Relaxed structures from a DFT study of an As dangling bond (backed by two Ga and one As) near the interface of Al2O3 on As-terminated GaAs(001)

They can include metastable forms and reference structures, such as a clean host or a free molecule. Learned potentials proposed many of the starting structures, and made any amorphous part.

A reaction's end (Al56As56Ga48H5O78, net moment 1 μB), relaxed in r2SCAN:
243
Lattice="11.3358 0 0 0 11.3358 0 -0.0883 -0.3394 31.3893" pbc="T T T"
As 9.578 3.437 0.193
As 3.633 3.546 0.277
As 1.154 6.566 0.313
As 7.516 7.296 0.342
As 0.862 0.4 0.4
H 0.083 5.509 0.523
As 10.309 10.022 0.561
As 4.843 10.145 0.738
As 6.55 0.585 0.936
Ga 8.542 5.298 1.477
Ga 11.171 2.497 1.714
Ga 2.708 5.274 1.728
Ga 5.365 2.679 1.771
Ga 0.031 8.068 1.852
Ga 5.878 8.171 1.899
Ga 2.749 11.009 1.907
Ga 8.562 10.932 2.096
As 7.053 3.956 3.057
As 4.231 6.731 3.096
As 1.326 3.848 3.201
As 9.834 6.681 3.169
As 9.923 1.131 3.348
As 4.118 1.157 3.307
As 1.432 9.483 3.288
As 7.131 9.529 3.474
Ga 5.637 5.314 4.546
Ga 8.399 2.554 4.623
Ga 11.264 5.283 4.603
Ga 2.711 2.524 4.723
Ga 2.854 8.059 4.657
Ga -0.006 10.951 4.684
Ga 5.596 11.025 4.692
Ga 8.531 8.039 4.754
As 4.22 3.928 6.045
As 1.387 6.666 6.05
As 1.369 1.037 6.12
As 7.041 1.096 6.072
As 9.849 3.907 6.071
As 7.021 6.666 6.087
As 4.208 9.545 6.074
As 9.928 9.525 6.102
Ga 5.614 2.5 7.48
Ga 11.262 2.459 7.488
Ga 2.803 5.291 7.503
Ga 8.446 5.285 7.516
Ga 0.004 8.101 7.492
Ga 5.632 8.132 7.484
Ga 2.798 10.952 7.518
Ga 8.471 10.967 7.471
As 9.873 1.035 8.917
As 4.226 1.056 8.902
As 1.373 3.854 8.905
As 7.035 3.873 8.928
As 4.216 6.724 8.914
As 9.887 6.707 8.902
As 1.39 9.517 8.923
As 7.059 9.542 8.896
Ga 2.797 2.443 10.338
Ga 8.456 2.452 10.33
Ga 5.638 5.315 10.332
Ga 11.29 5.276 10.316
Ga 8.465 8.113 10.324
Ga 11.291 10.926 10.323
Ga 5.654 10.978 10.312
Ga 2.795 8.112 10.352
As 1.387 0.983 11.734
As 4.216 3.905 11.727
As 9.844 3.895 11.743
As 1.375 6.664 11.747
As 4.233 9.556 11.717
As 7.076 1.032 11.761
As 7.074 6.695 11.778
As 9.866 9.513 11.755
Ga 11.275 2.434 13.066
Ga 5.678 2.523 13.114
Ga 11.246 8.04 13.148
Ga 5.634 8.145 13.129
Ga 2.795 5.272 13.201
Ga 2.831 10.925 13.186
Ga 8.48 10.934 13.201
Ga 8.461 5.278 13.27
As 4.252 1.139 14.488
As 9.919 1.054 14.546
As 1.367 3.756 14.5
As 1.408 9.368 14.526
As 4.235 6.761 14.57
As 7 9.532 14.61
As 7.028 3.846 14.687
As 9.946 6.641 14.706
Ga 0.185 11.016 15.821
Ga 5.611 11.085 15.932
Ga 2.83 2.466 15.999
Ga 5.458 5.235 16.03
Ga 8.433 8.112 16.027
Ga 8.533 2.42 16.084
Ga 0.046 5.043 16.088
Ga 2.719 7.939 16.121
As 9.797 9.87 17.078
As 3.673 10.12 17.162
H 11.013 7.531 17.258
As 1.858 0.582 17.388
As 7.077 0.948 17.516
As 10.103 3.549 17.528
As 3.769 4.221 17.486
As 1.927 5.932 17.547
As 7.019 6.654 17.494
H 6.055 2.06 17.768
H 10.941 7.256 17.95
Al 8.695 5.205 18.576
Al 10.047 9.894 19.445
Al 4.263 10.297 19.494
O 9.751 6.14 19.639
Al 6.4 7.425 19.703
O 10.907 8.375 19.94
O 5.108 8.777 20.016
O 5.334 0.33 20.074
O 8.424 10.186 20.072
O 2.737 2.006 20.237
O 8.192 4.376 20.153
O 2.287 7.613 20.177
O 2.603 10.375 20.175
Al 7.27 0.153 20.294
Al 1.504 0.6 20.411
O 5.5 3.279 20.419
Al 1.574 5.933 20.417
O 5.138 6.292 20.429
Al 1.227 9.12 20.369
O 0.085 10.689 20.369
O 8.249 1.633 20.559
Al 4.453 1.834 20.552
O 0.274 1.974 20.611
O 0.356 4.628 20.555
O 2.86 4.691 20.724
Al 3.965 7.6 20.691
Al 7.256 3.108 20.826
O 7.758 7.784 20.755
Al 1.548 3.303 20.9
Al 9.914 4.776 20.886
Al 9.603 7.443 20.875
Al 4.591 4.73 21.104
Al 9.994 1.685 21.28
Al 7.868 9.237 21.872
O 9.705 3.295 22.058
O 9.722 6.085 22.113
O 9.607 8.916 22.116
O 1.074 9.087 22.141
O 7.214 10.924 22.104
O 1.81 0.621 22.266
O 4.416 1.732 22.325
O 1.366 6.375 22.301
O 3.786 7.74 22.424
Al 10.939 10.122 22.371
O 10.134 0.392 22.459
O 7.024 2.958 22.602
O 1.513 3.458 22.826
O 4.84 4.563 22.83
Al 2.066 7.887 22.94
O 4.204 10.274 22.933
Al 3.443 0.409 23.006
O 6.69 8.523 23.161
Al 4.947 8.816 23.262
Al 5.453 2.649 23.43
Al 8.59 3.097 23.421
Al 1.391 1.822 23.518
Al 1.336 5.115 23.53
Al 7.51 0.248 23.736
Al 9.537 5.986 23.829
O 8.651 1.563 24.202
O 11.179 10.304 24.168
O 6.016 0.969 24.35
O 8.528 4.555 24.367
O 8.762 7.42 24.445
Al 10.049 0.404 24.488
O 2.773 1.163 24.477
O -0.005 1.75 24.515
O 11.135 5.455 24.509
O 2.734 5.647 24.521
O 8.642 10.428 24.546
Al 4.594 5.089 24.566
O 2.056 8.464 24.614
Al 6.739 7.685 24.826
O 4.966 3.357 24.937
O 4.928 8.25 24.934
O 6.304 5.952 25.028
Al 9.122 8.911 25.339
Al 0.782 9.496 25.356
Al 7.539 4.932 25.847
Al 3.469 9.019 25.78
O 4.257 10.608 25.932
Al 5.61 0.391 25.982
Al 2.86 0.551 26.159
Al -0.005 1.996 26.272
Al 10.847 5.107 26.287
Al 2.679 6.06 26.317
O 7.583 8.524 26.272
O 10.734 8.766 26.283
O 1.925 10.332 26.339
O 4.101 5.065 26.442
O 10.316 0.541 26.475
O 9.062 5.648 26.633
Al 4.729 3.424 26.714
O 10.643 3.482 26.692
O 4.453 1.537 26.819
O 1.683 1.841 26.815
O 6.985 0.08 26.917
O 1.077 5.655 26.945
O 3.133 7.697 26.94
O 6.566 3.881 26.961
Al 7.732 8.396 28.001
Al 11.125 8.734 28.095
Al 10.319 0.392 28.25
O 3.785 3.185 28.401
Al 8.886 5.626 28.414
O 7.466 6.727 28.513
Al 6.933 0.159 28.633
Al 1.649 2.361 28.551
O 9.422 8.642 28.617
O 0.195 10.404 28.647
Al 4.432 1.425 28.729
Al 6.815 3.586 28.734
O 1.022 7.641 28.679
Al 2.95 7.719 28.739
O 11.137 1.868 28.762
O 8.492 3.999 28.915
O 10.544 5.468 28.909
Al 1.024 5.751 28.883
O 5.129 -0.22 28.989
O 6.232 1.944 28.98
O 8.798 0.056 29.097
O 2.639 0.926 29.072
O 2.891 5.915 29.06
O 1.089 3.909 29.194
O 7.118 9.55 29.221
O 4.849 7.802 29.27
Al 10.553 3.587 29.378
O 5.657 4.877 29.393
O 2.937 9.445 29.36
Al 3.893 4.508 29.62
Al 1.749 10.768 29.561
Al 6.116 6.577 29.738
Al 4.754 9.558 29.725
Al 8.814 9.777 29.938
H 6.843 0.41 30.869

A reaction's end (Al56As56Ga48H5O78, net moment 1 μB), relaxed in r2SCAN:
243
Lattice="11.3358 0 0 0 11.3358 0 -0.0883 -0.3394 31.3893" pbc="T T T"
As 9.622 3.454 0.064
As 3.639 3.528 0.27
As 1.135 6.532 0.287
As 7.53 7.29 0.323
As 0.871 0.393 0.388
H 0.067 5.475 0.509
As 10.322 10.012 0.558
As 4.853 10.138 0.739
As 6.561 0.575 0.929
Ga 8.57 5.265 1.413
Ga 11.159 2.507 1.644
Ga 2.704 5.26 1.712
Ga 5.375 2.666 1.764
Ga 0.035 8.053 1.83
Ga 5.89 8.161 1.889
Ga 2.755 11.002 1.895
Ga 8.573 10.924 2.091
As 7.072 3.951 3.021
As 4.234 6.721 3.074
As 9.836 6.661 3.136
As 1.317 3.835 3.174
As 4.122 1.148 3.294
As 9.935 1.142 3.313
As 1.439 9.47 3.265
As 7.14 9.519 3.464
Ga 5.649 5.303 4.518
Ga 8.407 2.55 4.599
Ga 11.266 5.278 4.58
Ga 2.859 8.052 4.64
Ga 2.712 2.519 4.701
Ga 8.543 8.021 4.733
Ga 0.001 10.95 4.654
Ga 5.601 11.017 4.68
As 7.048 1.093 6.05
As 4.231 3.917 6.019
As 1.387 6.663 6.028
As 1.374 1.03 6.1
As 9.852 3.904 6.051
As 7.027 6.655 6.066
As 4.209 9.538 6.058
As 9.938 9.518 6.073
Ga 8.478 10.959 7.441
Ga 5.622 2.491 7.468
Ga 11.267 2.456 7.466
Ga 2.808 5.285 7.469
Ga 8.449 5.278 7.504
Ga 0.008 8.101 7.479
Ga 5.635 8.122 7.463
Ga 2.801 10.947 7.505
As 4.231 1.048 8.893
As 9.876 1.03 8.887
As 1.382 3.856 8.874
As 7.04 3.867 8.921
As 4.212 6.713 8.885
As 9.888 6.706 8.89
As 1.392 9.516 8.916
As 7.064 9.537 8.864
Ga 8.471 2.441 10.317
Ga 2.8 2.453 10.316
Ga 5.627 5.31 10.313
Ga 11.303 5.273 10.295
Ga 2.799 8.096 10.334
Ga 8.455 8.113 10.308
Ga 11.29 10.936 10.309
Ga 5.664 10.959 10.296
As 1.385 1.009 11.712
As 7.079 1.023 11.741
As 4.21 3.909 11.723
As 9.876 3.881 11.721
As 1.376 6.66 11.743
As 4.253 9.518 11.697
As 9.857 9.52 11.731
As 7.051 6.695 11.758
Ga -0.028 2.458 13.1
Ga 5.681 2.516 13.095
Ga 11.241 8.054 13.122
Ga 2.843 10.923 13.102
Ga 2.791 5.271 13.214
Ga 8.462 5.267 13.196
Ga 5.614 8.105 13.167
Ga 8.477 10.933 13.193
As 4.251 1.102 14.429
As 1.396 9.446 14.445
As 9.907 1.073 14.539
As 1.378 3.795 14.575
As 7.06 3.847 14.634
As 4.204 6.729 14.646
As 9.882 6.655 14.638
As 6.99 9.53 14.612
Ga 0.179 11.062 15.778
Ga 5.598 11.088 15.923
Ga 2.879 2.413 15.985
Ga 5.5 5.164 16.049
Ga 8.395 8.083 16.002
Ga 8.527 2.437 16.077
Ga 11.281 5.127 16.055
Ga 2.641 8.041 16.063
As 10.028 9.606 17.085
H 11.082 8.53 17.204
As 3.657 10.138 17.163
As 1.841 0.585 17.382
As 7.081 0.941 17.504
As 10.089 3.579 17.518
As 4.16 3.795 17.516
As 1.544 6.322 17.519
As 7.011 6.649 17.507
H 6.051 2.057 17.75
H 0.463 7.234 18.068
Al 8.693 5.22 18.598
Al 10.051 9.887 19.46
Al 4.25 10.303 19.496
O 9.735 6.154 19.675
Al 6.397 7.434 19.714
O 10.906 8.375 19.993
O 5.094 8.783 20.026
O 8.429 10.206 20.048
O 5.326 0.337 20.073
O 8.185 4.387 20.178
O 2.271 7.592 20.231
O 2.591 10.378 20.194
Al 7.269 0.164 20.278
O 2.722 2.015 20.259
Al 1.487 0.613 20.423
O 5.136 6.299 20.446
Al 1.219 9.124 20.403
O 0.074 10.699 20.393
Al 4.446 1.846 20.547
O 5.5 3.288 20.457
O 8.247 1.643 20.562
O 0.258 1.993 20.607
O 0.349 4.652 20.594
Al 1.558 5.95 20.585
Al 3.963 7.604 20.713
Al 7.253 3.113 20.843
O 2.852 4.709 20.75
O 7.751 7.804 20.776
Al 1.537 3.309 20.919
Al 9.898 4.793 20.915
Al 9.596 7.454 20.912
Al 4.591 4.738 21.125
Al 9.985 1.7 21.286
Al 7.86 9.249 21.894
O 9.697 3.305 22.075
O 9.599 8.948 22.143
O 7.221 10.938 22.102
O 9.729 6.095 22.159
O 1.068 9.101 22.176
O 1.77 0.643 22.287
O 4.402 1.728 22.328
O 1.345 6.386 22.393
O 3.78 7.745 22.447
Al 10.937 10.155 22.4
O 10.142 0.432 22.49
O 7.019 2.943 22.617
O 4.839 4.572 22.845
O 1.493 3.467 22.857
O 4.168 10.28 22.948
Al 3.41 0.419 23.007
Al 2.068 7.911 22.983
O 6.681 8.544 23.179
Al 4.937 8.835 23.28
Al 5.445 2.632 23.438
Al 8.581 3.095 23.434
Al 1.356 1.834 23.564
Al 1.319 5.104 23.61
Al 7.52 0.254 23.741
Al 9.536 5.973 23.879
O 8.645 1.574 24.237
O 11.202 10.359 24.196
O 6.019 0.962 24.357
O 8.508 4.547 24.38
Al 10.052 0.438 24.543
O 2.755 1.162 24.489
O 8.755 7.423 24.456
O -0.025 1.827 24.604
Al 4.592 5.085 24.577
O 11.114 5.407 24.592
O 2.742 5.646 24.551
O 8.653 10.438 24.557
O 2.054 8.483 24.651
Al 6.731 7.69 24.835
O 4.945 3.347 24.939
O 4.925 8.261 24.948
O 6.289 5.958 25.031
Al 9.115 8.915 25.346
Al 0.783 9.524 25.385
Al 7.512 4.927 25.849
Al 3.473 9.029 25.805
O 4.26 10.617 25.945
Al 5.621 0.389 25.993
Al 2.866 0.564 26.173
Al 2.704 6.062 26.344
O 7.572 8.539 26.273
O 10.73 8.769 26.288
Al -0.008 2.011 26.386
Al 10.833 5.13 26.408
O 1.927 10.352 26.373
O 10.309 0.541 26.499
O 4.118 5.06 26.463
O 9.024 5.652 26.62
Al 4.724 3.413 26.716
O 4.468 1.539 26.831
O 1.716 1.88 26.816
O 6.997 0.08 26.928
O 10.631 3.498 26.932
O 6.553 3.863 26.956
O 1.11 5.651 26.954
O 3.152 7.7 26.958
Al 7.716 8.409 28
Al 11.121 8.704 28.106
Al 10.335 0.343 28.271
O 3.756 3.17 28.416
Al 8.858 5.665 28.404
O 7.434 6.74 28.496
Al 6.947 0.154 28.646
Al 1.737 2.379 28.56
O 9.412 8.62 28.619
Al 4.449 1.412 28.742
O 11.205 1.803 28.718
Al 6.816 3.586 28.729
O 1.04 7.638 28.688
O 0.202 10.365 28.655
O 10.551 5.514 28.766
Al 2.964 7.72 28.754
O 8.488 4.025 28.872
Al 1.042 5.757 28.905
O 5.146 -0.226 28.993
O 6.24 1.945 28.987
O 8.81 0.033 29.111
O 2.666 0.904 29.066
Al 10.556 3.565 29.11
O 1.083 3.912 29.145
O 2.909 5.914 29.076
O 7.115 9.548 29.23
O 4.852 7.802 29.277
O 5.659 4.87 29.388
O 2.95 9.443 29.367
Al 3.9 4.503 29.633
Al 1.757 10.759 29.558
Al 6.109 6.575 29.74
Al 4.765 9.557 29.733
Al 8.81 9.75 29.956
H 6.851 0.403 30.861

A reaction's end (Al56As56Ga48H5O78, net moment 1 μB), relaxed in r2SCAN:
243
Lattice="11.3358 0 0 0 11.3358 0 -0.0883 -0.3394 31.3893" pbc="T T T"
As 9.576 3.441 0.201
As 3.632 3.549 0.28
As 1.156 6.571 0.313
As 7.519 7.304 0.34
As 0.862 0.405 0.401
H 0.085 5.514 0.53
As 10.309 10.027 0.562
As 4.845 10.15 0.738
As 6.552 0.591 0.934
Ga 8.545 5.307 1.48
Ga 11.174 2.504 1.717
Ga 2.712 5.281 1.727
Ga 5.369 2.686 1.77
Ga 0.034 8.075 1.851
Ga 5.882 8.179 1.899
Ga 2.752 11.017 1.905
Ga 8.565 10.94 2.096
As 7.056 3.964 3.057
As 4.236 6.739 3.095
As 1.331 3.857 3.201
As 9.839 6.69 3.17
As 9.927 1.138 3.349
As 4.123 1.164 3.306
As 1.437 9.49 3.287
As 7.135 9.537 3.474
Ga 5.641 5.323 4.545
Ga 8.405 2.564 4.622
Ga 11.27 5.293 4.603
Ga 2.717 2.533 4.722
Ga 2.861 8.068 4.655
Ga 0 10.959 4.684
Ga 5.601 11.035 4.691
Ga 8.536 8.048 4.755
As 4.225 3.939 6.045
As 1.394 6.677 6.049
As 1.375 1.047 6.119
As 7.047 1.107 6.07
As 9.854 3.917 6.069
As 7.027 6.676 6.086
As 9.934 9.534 6.102
As 4.214 9.555 6.072
Ga 5.621 2.512 7.478
Ga 11.269 2.471 7.486
Ga 2.809 5.304 7.503
Ga 8.453 5.296 7.515
Ga 0.013 8.113 7.492
Ga 5.639 8.144 7.482
Ga 2.806 10.963 7.515
Ga 8.478 10.98 7.469
As 9.881 1.048 8.915
As 4.234 1.067 8.899
As 1.379 3.868 8.903
As 7.041 3.885 8.927
As 4.223 6.739 8.912
As 9.895 6.717 8.899
As 1.398 9.531 8.923
As 7.067 9.555 8.893
Ga 2.805 2.457 10.332
Ga 8.464 2.465 10.329
Ga 5.646 5.331 10.329
Ga 11.295 5.288 10.317
Ga 8.477 8.126 10.319
Ga 11.301 10.943 10.322
Ga 5.665 10.993 10.308
Ga 2.805 8.128 10.353
As 1.396 1.004 11.732
As 4.223 3.92 11.719
As 9.849 3.906 11.746
As 1.38 6.68 11.745
As 9.877 9.527 11.75
As 4.245 9.574 11.716
As 7.085 1.044 11.76
As 7.088 6.71 11.773
Ga 11.284 2.45 13.073
Ga 5.688 2.542 13.105
Ga 11.258 8.061 13.149
Ga 5.653 8.163 13.121
Ga 2.797 5.282 13.191
Ga 8.492 10.943 13.197
Ga 2.846 10.953 13.18
Ga 8.467 5.291 13.272
As 9.925 1.062 14.547
As 4.262 1.172 14.482
As 1.356 3.793 14.505
As 4.255 6.766 14.545
As 1.424 9.398 14.514
As 7.017 9.545 14.611
As 7.031 3.862 14.687
As 9.95 6.664 14.706
Ga 0.194 11.032 15.824
Ga 5.64 11.123 15.918
Ga 2.829 2.503 15.988
Ga 5.449 5.247 16.031
Ga 8.434 8.103 16.034
Ga 8.543 2.438 16.078
Ga 0.038 5.094 16.097
Ga 2.754 7.963 16.076
As 9.864 9.784 17.075
As 3.718 10.149 17.142
As 1.883 0.613 17.373
As 7.097 0.969 17.512
As 10.118 3.561 17.516
As 3.728 4.274 17.486
As 1.889 6.021 17.532
As 7.015 6.65 17.493
H 6.076 2.081 17.766
H 1.488 9.349 18.249
H 0.975 8.79 18.277
Al 8.694 5.197 18.571
Al 10.029 9.871 19.447
Al 4.269 10.297 19.491
O 9.738 6.125 19.639
Al 6.394 7.418 19.703
O 10.871 8.352 19.959
O 5.105 8.771 20.014
O 5.342 0.329 20.075
O 8.185 4.358 20.142
O 8.407 10.174 20.063
O 2.735 2.004 20.239
O 2.291 7.598 20.202
O 2.618 10.384 20.181
Al 7.264 0.142 20.309
Al 1.219 9.114 20.319
O 0.083 10.681 20.336
Al 1.504 0.592 20.415
O 5.491 3.272 20.417
Al 1.563 5.935 20.448
O 5.137 6.285 20.432
O 8.243 1.621 20.562
Al 4.449 1.826 20.557
O 0.272 1.967 20.61
O 0.351 4.624 20.556
O 2.852 4.691 20.728
Al 3.967 7.595 20.7
Al 7.248 3.097 20.823
O 7.746 7.773 20.762
Al 1.544 3.299 20.899
Al 9.905 4.764 20.881
Al 9.586 7.425 20.877
Al 4.584 4.724 21.105
Al 9.992 1.674 21.276
Al 7.858 9.221 21.883
O 9.7 3.284 22.053
O 9.709 6.068 22.115
O 9.594 8.905 22.126
O 1.073 9.089 22.109
O 7.21 10.911 22.11
O 1.806 0.615 22.267
O 4.413 1.72 22.328
O 1.354 6.373 22.314
O 10.136 0.376 22.449
O 3.786 7.731 22.432
Al 10.934 10.102 22.363
O 7.017 2.95 22.6
O 1.507 3.455 22.828
O 4.834 4.552 22.831
Al 2.059 7.896 22.924
O 4.199 10.265 22.945
Al 3.437 0.399 23.008
O 6.683 8.513 23.17
Al 4.941 8.807 23.273
Al 5.448 2.643 23.432
Al 8.585 3.087 23.416
Al 1.388 1.817 23.517
Al 1.332 5.11 23.539
Al 7.504 0.237 23.741
Al 9.531 5.974 23.831
O 8.65 1.551 24.193
O 11.173 10.287 24.162
O 6.012 0.962 24.353
O 8.524 4.541 24.369
O 8.756 7.407 24.449
Al 10.047 0.39 24.478
O 2.768 1.157 24.479
O -0.009 1.736 24.511
O 11.129 5.446 24.512
O 2.731 5.631 24.529
O 8.638 10.418 24.548
Al 4.59 5.081 24.57
O 2.051 8.461 24.604
Al 6.736 7.674 24.832
O 4.964 3.35 24.941
O 4.925 8.24 24.943
O 6.3 5.942 25.029
Al 9.12 8.901 25.338
Al 0.777 9.485 25.354
Al 7.535 4.92 25.847
Al 3.462 9.012 25.779
O 4.25 10.601 25.935
Al 5.603 0.383 25.985
Al 2.854 0.544 26.16
Al -0.013 1.985 26.266
Al 10.842 5.097 26.29
Al 2.677 6.05 26.322
O 7.58 8.517 26.274
O 10.73 8.757 26.284
O 1.917 10.324 26.337
O 4.102 5.059 26.447
O 10.311 0.531 26.474
O 9.057 5.638 26.634
Al 4.728 3.418 26.718
O 10.638 3.471 26.688
O 4.446 1.53 26.82
O 1.674 1.831 26.818
O 6.979 0.072 26.918
O 1.073 5.645 26.948
O 3.123 7.69 26.939
O 6.564 3.872 26.965
Al 7.729 8.391 28.003
Al 11.121 8.729 28.096
Al 10.312 0.384 28.25
O 3.793 3.181 28.403
Al 8.881 5.619 28.414
O 7.463 6.722 28.514
Al 6.928 0.154 28.634
Al 1.63 2.35 28.553
O 9.418 8.638 28.619
O 0.191 10.399 28.648
Al 4.427 1.422 28.729
Al 6.812 3.58 28.737
O 1.017 7.635 28.681
Al 2.944 7.714 28.739
O 11.124 1.861 28.768
O 8.49 3.992 28.918
O 10.539 5.462 28.909
Al 1.02 5.743 28.883
O 5.123 -0.224 28.99
O 6.231 1.937 28.982
O 8.792 0.049 29.098
O 2.632 0.923 29.074
O 2.887 5.908 29.059
O 1.081 3.901 29.197
O 7.112 9.544 29.222
O 4.845 7.796 29.272
Al 10.543 3.583 29.384
O 5.659 4.873 29.398
O 2.932 9.44 29.362
Al 3.893 4.504 29.619
Al 1.745 10.763 29.563
Al 6.114 6.575 29.741
Al 4.751 9.554 29.726
Al 8.807 9.771 29.941
H 6.847 0.412 30.867

A reaction's end (Al56As56Ga48H5O78, net moment 1 μB), relaxed in r2SCAN:
243
Lattice="11.3358 0 0 0 11.3358 0 -0.0883 -0.3394 31.3893" pbc="T T T"
As 9.624 3.47 0.063
As 3.631 3.532 0.281
As 1.121 6.535 0.277
As 7.534 7.307 0.318
As 0.869 0.404 0.387
H 0.055 5.481 0.525
As 10.323 10.026 0.564
As 4.854 10.155 0.743
As 6.563 0.592 0.925
Ga 8.575 5.287 1.405
Ga 11.165 2.526 1.634
Ga 2.705 5.281 1.7
Ga 5.38 2.684 1.759
Ga 0.038 8.075 1.818
Ga 5.898 8.184 1.884
Ga 2.756 11.025 1.891
Ga 8.575 10.949 2.085
As 7.073 3.979 3.01
As 4.237 6.749 3.057
As 9.84 6.687 3.127
As 1.318 3.861 3.162
As 4.124 1.174 3.288
As 9.938 1.168 3.303
As 1.442 9.492 3.257
As 7.144 9.546 3.457
Ga 5.652 5.338 4.501
Ga 8.414 2.583 4.58
Ga 11.272 5.307 4.563
Ga 2.87 8.083 4.622
Ga 0.006 10.981 4.638
Ga 2.715 2.555 4.686
Ga 8.551 8.053 4.72
Ga 5.606 11.049 4.664
As 7.052 1.132 6.028
As 9.855 3.939 6.033
As 4.228 3.963 6.001
As 1.396 6.696 6.004
As 7.029 6.694 6.048
As 4.216 9.575 6.04
As 1.376 1.069 6.082
As 9.941 9.556 6.058
Ga 5.625 2.539 7.431
Ga 11.27 2.497 7.446
Ga 0.023 8.137 7.444
Ga 5.646 8.17 7.443
Ga 8.483 11.005 7.42
Ga 2.812 5.334 7.456
Ga 8.456 5.319 7.478
Ga 2.81 10.991 7.478
As 7.07 9.591 8.847
As 4.238 1.104 8.856
As 9.877 1.077 8.869
As 1.379 3.905 8.855
As 7.038 3.913 8.885
As 9.902 6.75 8.852
As 4.219 6.772 8.867
As 1.4 9.557 8.879
Ga 2.808 2.505 10.279
Ga 8.459 2.492 10.286
Ga 11.296 5.321 10.274
Ga 5.641 5.367 10.276
Ga 2.813 8.169 10.312
Ga 8.488 8.167 10.263
Ga 5.673 11.034 10.264
Ga 11.298 10.971 10.266
As 1.393 1.046 11.654
As 7.085 1.082 11.731
As 9.842 3.939 11.696
As 4.226 3.964 11.677
As 1.382 6.723 11.7
As 7.086 6.755 11.7
As 4.253 9.623 11.672
As 9.871 9.573 11.706
Ga 11.268 2.458 13.001
Ga 5.685 2.588 13.071
Ga 2.806 5.337 13.146
Ga 11.263 8.112 13.091
Ga 5.686 8.221 13.061
Ga 2.851 11.03 13.108
Ga 8.439 5.333 13.197
Ga 8.493 10.984 13.177
As 4.251 1.23 14.447
As 1.351 3.802 14.413
As 1.403 9.515 14.425
As 9.927 1.104 14.524
As 4.284 6.848 14.485
As 7.022 3.922 14.649
As 9.896 6.731 14.615
As 7.015 9.591 14.598
Ga 0.193 11.083 15.825
Ga 5.63 -0.148 15.892
Ga 11.231 5.072 15.894
Ga 2.841 8.229 15.935
Ga 2.787 2.529 15.963
Ga 8.529 2.485 16.039
Ga 5.467 5.334 16.005
Ga 8.439 8.156 16.033
As 1.912 6.123 16.983
As 9.914 9.786 17.086
As 3.72 10.246 17.16
As 1.872 0.664 17.38
As 3.672 4.386 17.415
As 7.101 1.022 17.473
As 10.131 3.607 17.47
As 7.04 6.675 17.511
H 6.079 2.134 17.735
H 1.45 6.39 18.391
H 1.252 9.183 18.503
Al 8.702 5.195 18.603
Al 10.016 9.86 19.464
Al 4.255 10.298 19.529
O 9.72 6.095 19.712
Al 6.385 7.411 19.733
O 10.76 8.345 20.017
O 5.062 8.74 20.01
O 5.371 0.316 20.093
O 8.184 4.311 20.146
Al 1.189 9.07 20.119
O 8.374 10.146 20.076
O 2.259 7.431 20.241
O 2.729 2.003 20.286
O 2.665 10.457 20.277
Al 7.26 0.115 20.373
O 5.474 3.246 20.435
O 0.011 10.719 20.399
Al 1.491 0.57 20.475
O 5.139 6.255 20.455
O 8.246 1.59 20.571
Al 4.44 1.792 20.598
O 0.268 1.978 20.63
O 0.358 4.636 20.642
Al 3.942 7.547 20.702
Al 7.239 3.058 20.831
O 2.849 4.673 20.84
Al 1.558 5.906 20.828
O 7.718 7.75 20.819
Al 9.888 4.748 20.942
Al 9.556 7.412 20.948
Al 1.539 3.273 20.963
Al 4.598 4.7 21.154
Al 9.995 1.645 21.293
Al 7.851 9.205 21.931
O 1.077 9.074 22.011
O 9.686 3.256 22.074
O 9.712 6.039 22.192
O 9.574 8.903 22.205
O 7.208 10.896 22.157
O 1.753 0.64 22.329
Al 10.952 10.104 22.326
O 4.403 1.674 22.363
O 3.768 7.722 22.434
O 10.13 0.388 22.507
O 1.316 6.386 22.534
O 7.006 2.887 22.608
O 1.484 3.46 22.914
O 4.861 4.527 22.869
Al 2.049 7.975 22.935
Al 3.387 0.373 23.034
O 4.149 10.236 23.038
O 6.668 8.502 23.204
Al 4.925 8.781 23.299
Al 8.57 3.045 23.431
Al 5.446 2.587 23.468
Al 1.362 1.824 23.607
Al 1.314 5.078 23.721
Al 7.517 0.214 23.791
Al 9.528 5.919 23.916
O 11.221 10.308 24.153
O 8.645 1.535 24.251
O 6.017 0.932 24.393
O 8.492 4.489 24.387
Al 10.065 0.386 24.5
O 2.758 1.136 24.521
O 8.736 7.368 24.481
O -0.035 1.795 24.617
Al 4.601 5.048 24.605
O 2.767 5.579 24.612
O 2.057 8.488 24.623
O 8.661 10.402 24.581
O 11.095 5.362 24.664
Al 6.73 7.643 24.852
O 4.941 3.309 24.964
O 6.286 5.911 25.046
O 4.916 8.203 24.965
Al 9.114 8.871 25.345
Al 0.777 9.502 25.375
Al 3.467 8.991 25.799
Al 7.502 4.87 25.855
Al 5.608 0.348 26.02
O 4.25 10.574 25.988
Al 2.854 0.527 26.199
O 7.566 8.511 26.28
O 10.731 8.735 26.285
Al -0.024 1.969 26.394
Al 2.732 6.013 26.391
O 1.905 10.324 26.386
O 10.315 0.493 26.51
O 4.156 5.031 26.516
Al 10.821 5.102 26.488
O 8.993 5.603 26.626
Al 4.727 3.372 26.739
O 1.701 1.851 26.835
O 6.991 0.047 26.946
O 4.459 1.503 26.856
O 10.616 3.45 26.98
O 6.557 3.809 26.975
O 1.133 5.593 26.976
O 3.139 7.674 26.965
Al 7.711 8.392 28.003
Al 11.119 8.676 28.101
Al 10.332 0.304 28.279
O 3.757 3.14 28.438
Al 8.835 5.643 28.404
O 7.423 6.725 28.505
Al 1.719 2.346 28.578
O 9.41 8.594 28.622
Al 6.944 0.124 28.661
Al 6.813 3.557 28.748
O 10.549 5.498 28.694
O 1.035 7.609 28.69
O 0.196 10.329 28.672
Al 4.443 1.385 28.759
O 11.2 1.759 28.751
Al 2.953 7.7 28.76
O 8.482 4.008 28.895
Al 1.043 5.727 28.909
O 5.141 -0.251 29.008
O 6.236 1.917 29.011
O 8.806 0.005 29.125
O 2.66 0.878 29.083
Al 10.544 3.525 29.083
O 2.908 5.891 29.082
O 1.067 3.884 29.162
O 7.112 9.524 29.241
O 4.84 7.78 29.291
O 5.662 4.849 29.406
O 2.939 9.418 29.385
Al 3.903 4.483 29.636
Al 1.747 10.734 29.566
Al 6.102 6.56 29.747
Al 4.754 9.535 29.742
Al 8.807 9.719 29.963
H 6.856 0.418 30.86
